Relaxed structures: BaPbF6

In BaPbF6, every Ba atom was replaced by Ca, Sr or Cd. Each began in the structure of BaPbF6, and the atoms and the lattice relaxed within its symmetry.

BaPbF6 (R-3), relaxed in TPSS (VASP):
{"group": "R-3", "cell": {"a": 7.571, "c": 7.581}, "sites": [["Ba", "3a", 0, 0, 0], ["F", "18f", 0.0655, 0.8275, 0.6782], ["Pb", "3b", 0, 0, 0.5]]}

CaPbF6 (R-3), unstable to distortion according to a learned potential, relaxed in TPSS (VASP):
{"group": "R-3", "cell": {"a": 7.037, "c": 7.242}, "sites": [["Ca", "3a", 0, 0, 0], ["F", "18f", 0.055, 0.8101, 0.6941], ["Pb", "3b", 0, 0, 0.5]]}

SrPbF6 (R-3), relaxed in TPSS (VASP):
{"group": "R-3", "cell": {"a": 7.292, "c": 7.377}, "sites": [["F", "18f", 0.0596, 0.8182, 0.6869], ["Pb", "3b", 0, 0, 0.5], ["Sr", "3a", 0, 0, 0]]}

CdPbF6 (R-3), unstable to distortion according to a learned potential, relaxed in TPSS (VASP):
{"group": "R-3", "cell": {"a": 6.917, "c": 7.247}, "sites": [["Cd", "3a", 0, 0, 0], ["F", "18f", 0.0543, 0.8051, 0.6938], ["Pb", "3b", 0, 0, 0.5]]}

SrPbF6 (R-3), held on the lattice of BaPbF6, relaxed in TPSS (VASP):
{"group": "R-3", "cell": {"a": 7.572, "c": 7.583}, "sites": [["F", "18f", 0.0829, 0.8418, 0.6801], ["Pb", "3b", 0, 0, 0.5], ["Sr", "3a", 0, 0, 0]]}
